Relaxed surfaces of BaPr2Sc2O7 (P42/mnm)

Miller indices refer to the conventional cell with roughly a = 5.8 Å, c = 20.6 Å. A slab's termination, or an adsorbate's site, needn't be the most stable one. Unless it was free, the lattice is the bulk crystal's, which may come from another functional.

A (001) slab (4 Ba, 28 O, 8 Pr and 8 Sc atoms), relaxed in r2SCAN+rVV10 with the first 24 atoms held:
48
Lattice="5.7917 0 0 0 5.7917 0 0 0 34.3249" pbc="T T F"
Pr 1.575 1.575 12.451
Pr 4.217 4.217 12.451
O 0 0 13.613
O 2.896 0 13.926
O 0 2.896 13.926
Sc 4.381 1.411 14.152
Sc 1.411 4.381 14.152
O 2.896 2.896 14.285
O 4.538 1.254 16.203
Ba 1.501 1.501 16.203
Ba 4.291 4.291 16.203
O 1.254 4.538 16.203
O 2.896 2.896 18.122
Sc 4.381 1.411 18.254
Sc 1.411 4.381 18.254
O 2.896 0 18.48
O 0 2.896 18.48
O 0 0 18.793
Pr 1.575 1.575 19.956
Pr 4.217 4.217 19.956
O 4.006 1.786 20.459
O 1.786 4.006 20.459
O 1.11 1.11 22.169
O 4.682 4.682 22.169
O 0 0 8.004
Sc 1.439 1.439 8.197
Sc 4.353 4.353 8.197
O 2.896 0 8.33
O 0 2.896 8.33
O 2.896 2.896 8.528
Pr 4.429 1.363 9.674
Pr 1.363 4.429 9.674
O 1.151 1.151 10.215
O 4.641 4.641 10.215
O 4.008 1.784 11.944
O 1.784 4.008 11.944
Pr 4.469 1.322 22.671
Pr 1.322 4.469 22.671
O 2.896 2.896 23.887
O 2.896 0 24.169
O 0 2.896 24.169
Sc 1.474 1.474 24.421
Sc 4.318 4.318 24.421
O 0 0 24.532
Ba 4.319 1.473 26.368
O 1.657 1.657 26.426
O 4.135 4.135 26.426
Ba 1.473 4.319 26.368

A (111) slab (12 Ba, 84 O, 24 Pr and 24 Sc atoms), relaxed in r2SCAN+rVV10:
144
Lattice="8.1908 0 0 4.0954 20.8497 0 0 0 27.8468" pbc="T T F"
Ba 6.162 9.166 8.195
Ba 8.21 19.592 8.194
O 2.117 1.33 8.343
O 4.165 11.754 8.345
O 6.152 1.372 8.39
O 8.2 11.797 8.392
Pr 8.236 2.373 8.726
Pr 10.284 12.798 8.728
Pr 4.124 2.456 9.03
Pr 6.172 12.88 9.031
O 6.19 6.774 9.187
O 8.237 17.199 9.188
O 4.25 4.633 9.532
O 6.299 15.058 9.532
O 8.187 4.453 9.649
Sc 4.081 6.704 9.585
Sc 8.254 6.707 9.582
O 10.234 14.878 9.65
Sc 6.129 17.129 9.585
Sc 10.302 17.131 9.583
O 2.07 6.54 9.667
O 8.215 8.783 9.675
O 4.117 16.962 9.665
O 10.263 19.208 9.676
O 4.155 8.795 9.753
O 6.201 19.22 9.75
O 4.137 0.34 10.268
Sc 6.228 0.32 10.25
Sc 2.033 0.351 10.256
Sc 8.276 10.745 10.251
Sc 4.081 10.776 10.258
O 6.185 10.767 10.27
O 8.224 0.856 10.428
O 10.272 11.281 10.43
O 2.492 2.465 10.86
O 4.539 12.891 10.86
O 5.828 2.477 11.021
O 7.877 12.902 11.022
Pr 6.17 4.753 11.089
Pr 8.217 15.178 11.089
Pr 2.06 4.687 11.294
Pr 4.109 15.113 11.296
O 4.252 6.377 11.524
O 8.056 6.438 11.508
O 6.297 16.802 11.524
O 10.105 16.861 11.509
Ba 2.071 8.374 11.896
Ba 6.157 8.421 11.9
Ba 4.118 18.8 11.896
Ba 8.205 18.845 11.899
O 2.016 0.126 12.319
O 8.258 10.419 12.275
O 4.063 10.554 12.321
O 10.304 20.844 12.275
Pr 4.121 1.684 12.544
Pr 6.169 12.109 12.546
Pr 8.193 1.621 12.817
Pr 10.24 12.045 12.819
O 8.578 3.9 13.008
O 10.63 14.324 13.014
O 3.768 3.854 13.285
O 5.811 14.281 13.283
O 2.054 6.076 13.446
O 4.101 16.505 13.449
O 6.148 5.522 13.466
Sc 8.16 6.025 13.536
O 8.196 15.945 13.466
Sc 10.207 16.449 13.537
Sc 4.134 6.036 13.561
Sc 6.182 16.461 13.561
O 4.332 8.028 13.894
O 6.382 18.453 13.895
O 7.955 7.995 13.953
O 9.999 18.42 13.952
Sc 4.127 9.999 14.311
Sc 8.152 9.987 14.286
Sc 6.174 20.423 14.31
Sc 10.2 20.412 14.286
O 4.09 0.078 14.381
O 2.041 9.947 14.4
O 6.138 10.501 14.381
O 4.089 20.368 14.397
O 6.476 1.742 14.564
O 8.518 12.169 14.561
O 1.656 1.699 14.833
O 3.708 12.123 14.839
Pr 2.046 3.978 15.027
Pr 4.093 14.403 15.03
Pr 6.117 3.914 15.301
Pr 8.165 14.339 15.303
O 8.223 5.469 15.525
O 10.27 15.897 15.528
O 4.028 5.605 15.572
O 6.077 16.029 15.572
Ba 6.129 7.602 15.946
Ba 8.177 18.027 15.947
Ba 2.025 7.649 15.951
Ba 4.073 18.073 15.951
O 4.23 9.585 16.339
O 8.034 9.646 16.323
O 6.276 20.012 16.338
O 10.084 20.071 16.323
Pr 8.177 0.91 16.55
Pr 10.226 11.336 16.553
Pr 4.07 0.845 16.758
O 4.41 3.121 16.825
Pr 6.116 11.27 16.758
O 6.458 13.546 16.826
O 7.747 3.132 16.987
O 9.794 13.558 16.987
O 2.014 4.742 17.417
O 4.062 15.167 17.419
Sc 8.205 5.247 17.589
Sc 4.01 5.279 17.596
O 6.101 5.257 17.577
Sc 6.058 15.703 17.596
O 8.149 15.683 17.579
Sc 10.253 15.672 17.591
O 8.131 7.228 18.093
O 10.18 17.653 18.096
O 2.052 1.145 18.197
O 4.071 7.24 18.172
O 2.026 9.483 18.18
O 4.099 11.57 18.198
O 6.118 17.665 18.171
O 4.074 19.911 18.182
O 5.987 0.965 18.315
Sc 4.032 9.316 18.264
Sc 8.205 9.319 18.262
O 8.036 11.39 18.315
Sc 6.079 19.741 18.264
Sc 10.253 19.744 18.262
O 6.096 9.249 18.66
O 8.144 19.674 18.658
Pr 6.114 3.143 18.815
Pr 8.162 13.567 18.817
Pr 2.002 3.225 19.119
Pr 4.05 13.65 19.121
O 4.086 4.226 19.455
O 8.122 4.269 19.502
O 6.135 14.652 19.456
O 10.17 14.693 19.503
Ba 6.125 6.857 19.652
Ba 8.172 17.281 19.652

A (110) slab (12 Ba, 84 O, 24 Pr and 24 Sc atoms), relaxed in r2SCAN+rVV10 with the first 48 atoms held:
144
Lattice="8.1908 0 0 0 20.4435 0 0 0 26.5168" pbc="T T F"
O 4.095 5.966 11.995
O 4.095 14.477 11.995
O 0 10.222 12.2
Pr 0 3.753 12.294
Pr 0 16.691 12.294
Ba 0 0 12.398
Sc 0 8.17 12.422
Sc 0 12.273 12.422
Ba 4.095 0 12.549
O 2.048 2.277 12.474
O 6.143 2.277 12.474
O 2.048 7.945 12.474
O 6.143 7.945 12.474
Sc 4.095 8.17 12.526
Sc 4.095 12.273 12.526
O 2.048 12.499 12.474
O 6.143 12.499 12.474
O 2.048 18.166 12.474
O 6.143 18.166 12.474
Pr 4.095 3.753 12.653
O 4.095 10.222 12.748
Pr 4.095 16.691 12.653
O 0 5.966 12.952
O 0 14.477 12.952
O 1.773 0 14.521
O 6.417 0 14.521
O 4.095 1.919 14.521
Sc 1.995 2.051 14.521
Sc 6.195 2.051 14.521
O 0 2.59 14.521
O 2.526 4.256 14.521
O 5.665 4.256 14.521
Pr 1.868 6.469 14.521
Pr 6.322 6.469 14.521
O 4.095 7.632 14.521
O 0 8.303 14.521
Ba 1.972 10.222 14.521
Ba 6.218 10.222 14.521
O 0 12.14 14.521
O 4.095 12.812 14.521
Pr 1.868 13.974 14.521
Pr 6.322 13.974 14.521
O 2.526 16.188 14.521
O 5.665 16.188 14.521
O 0 17.854 14.521
Sc 1.995 18.392 14.521
Sc 6.195 18.392 14.521
O 4.095 18.525 14.521
O 2.134 2.358 8.272
O 6.056 2.358 8.272
O 4.095 10.222 8.28
O 2.134 18.085 8.272
O 6.056 18.085 8.272
Pr 4.095 3.704 8.44
O 0 5.985 8.414
Sc 0 8.143 8.442
Sc 4.095 8.271 8.397
Sc 4.095 12.173 8.397
Sc 0 12.301 8.442
O 0 14.459 8.414
Pr 4.095 16.74 8.44
Ba 4.095 0 8.46
O 2.07 7.998 8.503
O 6.121 7.998 8.503
O 2.07 12.446 8.503
O 6.121 12.446 8.503
Ba 0 0 8.551
Pr 0 3.849 8.634
O 0 10.222 8.599
Pr 0 16.595 8.634
O 4.095 5.861 8.873
O 4.095 14.582 8.873
O 2.307 0 10.267
O 5.884 0 10.267
Pr 2.18 6.514 10.347
Pr 6.01 6.514 10.347
Ba 2.051 10.222 10.286
Ba 6.14 10.222 10.286
Pr 2.18 13.929 10.347
Pr 6.01 13.929 10.347
O 0 1.831 10.361
Sc 2.065 2.078 10.41
Sc 6.126 2.078 10.41
O 4.095 2.505 10.422
O 1.578 4.175 10.43
O 6.612 4.175 10.43
O 0 7.795 10.439
O 4.095 8.237 10.422
O 4.095 12.206 10.422
O 0 12.648 10.439
O 1.578 16.269 10.43
O 6.612 16.269 10.43
O 4.095 17.938 10.422
Sc 2.065 18.366 10.41
Sc 6.126 18.366 10.41
O 0 18.612 10.361
O 0 6.066 16.197
O 0 14.378 16.197
Pr 4.095 3.726 16.542
Sc 4.095 8.122 16.5
O 4.095 10.222 16.532
Sc 4.095 12.321 16.5
Pr 4.095 16.717 16.542
Ba 4.095 0 16.606
O 2.023 2.145 16.559
O 6.168 2.145 16.559
O 2.049 8.06 16.575
O 6.142 8.06 16.575
Sc 0 8.188 16.618
Sc 0 12.256 16.618
O 2.049 12.383 16.575
O 6.142 12.383 16.575
O 2.023 18.298 16.559
O 6.168 18.298 16.559
Ba 0 0 16.733
Pr 0 3.715 16.739
Pr 0 16.728 16.739
O 4.095 6.079 16.96
O 0 10.222 16.967
O 4.095 14.364 16.96
O 1.952 4.325 18.125
O 6.239 4.325 18.125
O 1.952 16.118 18.125
O 6.239 16.118 18.125
Pr 2.133 6.471 18.402
Pr 6.058 6.471 18.402
Pr 2.133 13.973 18.402
Pr 6.058 13.973 18.402
O 2.116 0 18.529
O 6.075 0 18.529
O 4.095 2.336 18.524
Ba 2.211 10.222 18.454
Ba 5.98 10.222 18.454
O 4.095 18.108 18.524
Sc 2.07 2 18.557
Sc 6.12 2 18.557
O 0 2.198 18.585
O 0 18.245 18.585
Sc 2.07 18.444 18.557
Sc 6.12 18.444 18.557
O 0 7.623 18.658
O 0 12.821 18.658
O 4.095 8.123 18.763
O 4.095 12.32 18.763

A (112) slab (12 Ba, 84 O, 24 Pr and 24 Sc atoms), relaxed in r2SCAN+rVV10:
144
Lattice="8.1908 0 0 0 22.0233 0 0 0 27.2048" pbc="T T F"
O 6.121 20.518 8.136
Ba 1.909 9.436 8.194
O 0.028 14.099 8.257
Pr 0.034 16.255 8.513
Sc 6.139 0.348 8.625
O 0.064 0.45 8.63
O 1.921 6.825 8.687
O 0.137 11.274 8.745
O 4.046 0.477 8.778
O 2.09 17.396 8.837
Sc 2.047 0.707 8.85
O 4.026 4.767 8.856
O 4.043 12.092 8.944
Pr 4.111 16.055 8.868
O 6.142 17.263 8.858
O 6.172 6.612 9.01
Sc 4.102 6.782 9.052
Sc 8.148 6.841 9.24
Pr 6.431 12.793 9.307
O 3.929 8.849 9.54
Pr 1.801 12.887 9.458
Ba 8.075 19.842 9.546
Ba 4.242 19.801 9.633
O 6.228 2.18 9.965
O 1.946 2.186 10.094
O 0.095 8.579 10.122
O 5.63 14.839 10.228
O 2.544 14.964 10.244
Pr 2.301 4.442 10.321
Pr 5.877 4.411 10.26
O 1.992 21.469 10.378
Sc 4.112 10.679 10.491
O 0.048 5.443 10.605
O 6.196 21.666 10.569
Sc 8.162 10.551 10.657
O 2.049 10.787 10.733
O 6.139 10.89 10.753
O 0.015 16.502 10.787
O 4.116 17.151 10.909
O 4.016 6.307 11.009
Sc 6.211 17.041 10.971
Sc 2.01 17.071 10.986
Pr 8.092 1.246 11.1
O 0.011 12.804 11.117
Pr 4.195 1.209 11.202
O 6.446 18.921 11.606
O 4.097 3.497 11.672
Ba 6.026 7.991 11.695
Ba 2.165 8.016 11.803
O 1.774 18.882 11.761
O 4.02 12.463 11.958
Pr 4.098 14.715 12.177
O 4.111 20.731 12.334
Sc 2.023 20.838 12.336
Sc 6.192 20.82 12.385
O 8.187 3.121 12.457
O 4.139 9.734 12.452
Pr 0 14.636 12.516
O 0.012 21.319 12.599
O 6.14 5.15 12.665
O 2.045 5.152 12.749
Sc 8.179 5.3 12.744
O 8.167 10.299 12.694
O 2.053 16.114 12.809
O 6.143 16.144 12.798
Sc 4.109 5.332 12.894
O 2.516 0.872 13.14
O 5.756 0.874 13.195
Pr 2.191 11.443 13.189
Pr 5.97 11.423 13.163
O 8.158 7.283 13.297
Ba 4.07 18.229 13.522
Ba 0.025 18.202 13.683
O 4.128 7.125 13.908
Pr 1.904 2.965 14.016
Pr 6.317 2.984 14.042
O 6.531 13.533 14.01
O 1.579 13.535 14.065
Sc 8.177 9.075 14.311
O 2.043 20.317 14.396
O 6.143 20.287 14.406
O 4.119 4.109 14.511
Sc 4.107 9.108 14.461
O 2.05 9.256 14.456
O 6.146 9.258 14.54
O 4.084 15.112 14.606
O 4.099 11.287 14.748
Pr 4.096 21.795 14.688
O 8.147 4.674 14.753
Sc 6.094 15.611 14.82
Sc 2.072 15.594 14.869
O 8.175 15.7 14.871
Pr 8.189 21.716 15.028
O 0.075 1.944 15.247
Ba 1.93 6.392 15.402
O 2.322 17.549 15.443
Ba 6.26 6.417 15.51
O 8.189 10.911 15.533
O 5.84 17.51 15.599
Pr 8.092 13.198 16.003
O 4.085 1.604 16.087
Pr 4.195 13.162 16.105
O 0.079 8.1 16.195
Sc 2.086 19.36 16.219
Sc 6.075 19.39 16.234
O 8.17 19.28 16.296
O 4.08 19.929 16.418
O 6.148 3.518 16.452
O 2.047 3.621 16.472
Sc 4.124 3.857 16.548
O 4.047 8.965 16.6
O 6.09 14.765 16.636
Sc 8.174 3.729 16.714
O 2.103 14.962 16.827
Pr 1.794 9.966 16.884
Pr 6.409 9.997 16.944
O 1.552 21.467 16.961
O 6.656 21.592 16.977
O 4 5.829 17.083
O 2.149 12.222 17.111
O 6.058 12.227 17.24
Ba 8.045 16.63 17.571
Pr 2.295 1.52 17.747
O 0.167 5.559 17.665
Ba 4.211 16.589 17.659
Pr 5.855 1.614 17.898
Sc 4.138 7.567 17.965
Sc 8.184 7.625 18.153
O 6.114 7.796 18.195
O 0.053 2.316 18.261
O 0.069 9.641 18.348
O 6.144 19.168 18.347
Pr 8.175 20.376 18.337
Sc 2.048 13.701 18.355
O 0.049 13.93 18.427
O 2.006 19.035 18.368
O 3.959 3.133 18.459
O 2.174 7.583 18.517
O 4.031 13.957 18.575
Sc 6.147 14.06 18.579
Pr 4.061 20.176 18.692
O 4.067 0.308 18.948
Ba 2.187 4.971 19.011
O 6.166 15.913 19.069

A (001) slab (4 Ba, 28 O, 8 Pr and 8 Sc atoms), relaxed in r2SCAN+rVV10:
48
Lattice="5.7917 0 0 0 5.7917 0 0 0 34.5328" pbc="T T F"
O 3.954 1.838 7.959
O 1.838 3.954 7.959
Pr 1.664 1.664 8.408
Pr 4.128 4.128 8.408
O 0 0 9.48
O 2.896 0 9.896
O 0 2.896 9.896
Sc 4.413 1.379 10.071
Sc 1.379 4.413 10.071
O 2.896 2.896 10.233
O 4.55 1.242 12.149
O 1.242 4.55 12.149
Ba 1.508 1.508 12.162
Ba 4.284 4.284 12.162
O 2.896 2.896 14.068
Sc 4.384 1.408 14.198
Sc 1.408 4.384 14.198
O 2.896 0 14.429
O 0 2.896 14.429
O 0 0 14.744
Pr 1.575 1.575 15.908
Pr 4.217 4.217 15.908
O 4.008 1.784 16.407
O 1.784 4.008 16.407
O 1.112 1.112 18.125
O 4.68 4.68 18.125
Pr 4.47 1.321 18.625
Pr 1.321 4.47 18.625
O 2.896 2.896 19.789
O 2.896 0 20.104
O 0 2.896 20.104
Sc 1.488 1.488 20.335
Sc 4.304 4.304 20.335
O 0 0 20.465
Ba 4.404 1.388 22.371
O 1.654 1.654 22.384
O 4.138 4.138 22.384
Ba 1.388 4.404 22.371
O 0 0 24.3
Sc 1.517 1.517 24.461
Sc 4.275 4.275 24.461
O 2.896 0 24.637
O 0 2.896 24.637
O 2.896 2.896 25.053
Pr 4.56 1.232 26.125
Pr 1.232 4.56 26.125
O 1.058 1.058 26.574
O 4.734 4.734 26.574

A (001) slab (8 Ba, 56 O, 16 Pr and 16 Sc atoms), relaxed in r2SCAN+rVV10 with the first 53 atoms held:
96
Lattice="5.7917 0 0 0 5.7917 0 0 0 54.7685" pbc="T T F"
O 4.538 1.254 16.203
Ba 1.501 1.501 16.203
Ba 4.291 4.291 16.203
O 1.254 4.538 16.203
O 2.896 2.896 18.122
Sc 4.381 1.411 18.254
Sc 1.411 4.381 18.254
O 2.896 0 18.48
O 0 2.896 18.48
O 0 0 18.793
Pr 1.575 1.575 19.956
Pr 4.217 4.217 19.956
O 4.006 1.786 20.459
O 1.786 4.006 20.459
O 1.11 1.11 22.169
O 4.682 4.682 22.169
Pr 4.471 1.321 22.672
Pr 1.321 4.471 22.672
O 2.896 2.896 23.835
O 2.896 0 24.148
O 0 2.896 24.148
Sc 1.485 1.485 24.374
Sc 4.307 4.307 24.374
O 0 0 24.506
Ba 4.397 1.395 26.425
O 1.642 1.642 26.425
O 4.15 4.15 26.425
Ba 1.395 4.397 26.425
O 0 0 28.344
Sc 1.485 1.485 28.476
Sc 4.307 4.307 28.476
O 2.896 0 28.702
O 0 2.896 28.702
O 2.896 2.896 29.015
Pr 4.471 1.321 30.177
Pr 1.321 4.471 30.177
O 1.11 1.11 30.68
O 4.682 4.682 30.68
O 4.006 1.786 32.391
O 1.786 4.006 32.391
Pr 1.575 1.575 32.894
Pr 4.217 4.217 32.894
O 0 0 34.057
O 2.896 0 34.37
O 0 2.896 34.37
Sc 4.381 1.411 34.595
Sc 1.411 4.381 34.595
O 2.896 2.896 34.728
O 4.538 1.254 36.647
Ba 1.501 1.501 36.647
Ba 4.291 4.291 36.647
O 1.254 4.538 36.647
O 2.896 2.896 38.565
O 0 0 8.01
Sc 1.439 1.439 8.201
Sc 4.352 4.352 8.201
O 2.896 0 8.333
O 0 2.896 8.333
O 2.896 2.896 8.531
Pr 4.43 1.362 9.676
Pr 1.362 4.43 9.676
O 1.153 1.153 10.22
O 4.639 4.639 10.22
O 4.009 1.783 11.946
O 1.783 4.009 11.946
Pr 1.581 1.581 12.456
Pr 4.211 4.211 12.456
O 0 0 13.613
O 2.896 0 13.93
O 0 2.896 13.93
Sc 4.383 1.408 14.148
Sc 1.408 4.383 14.148
O 2.896 2.896 14.277
Sc 4.38 1.412 38.698
Sc 1.412 4.38 38.698
O 2.896 0 38.927
O 0 2.896 38.927
O 0 0 39.232
Pr 1.571 1.571 40.403
Pr 4.221 4.221 40.403
O 4.008 1.784 40.906
O 1.784 4.008 40.906
O 1.105 1.105 42.617
O 4.687 4.687 42.617
Pr 4.469 1.322 43.119
Pr 1.322 4.469 43.119
O 2.896 2.896 44.335
O 2.896 0 44.616
O 0 2.896 44.616
Sc 1.474 1.474 44.869
Sc 4.318 4.318 44.869
O 0 0 44.983
Ba 4.319 1.473 46.816
Ba 1.473 4.319 46.816
O 1.657 1.657 46.874
O 4.135 4.135 46.874
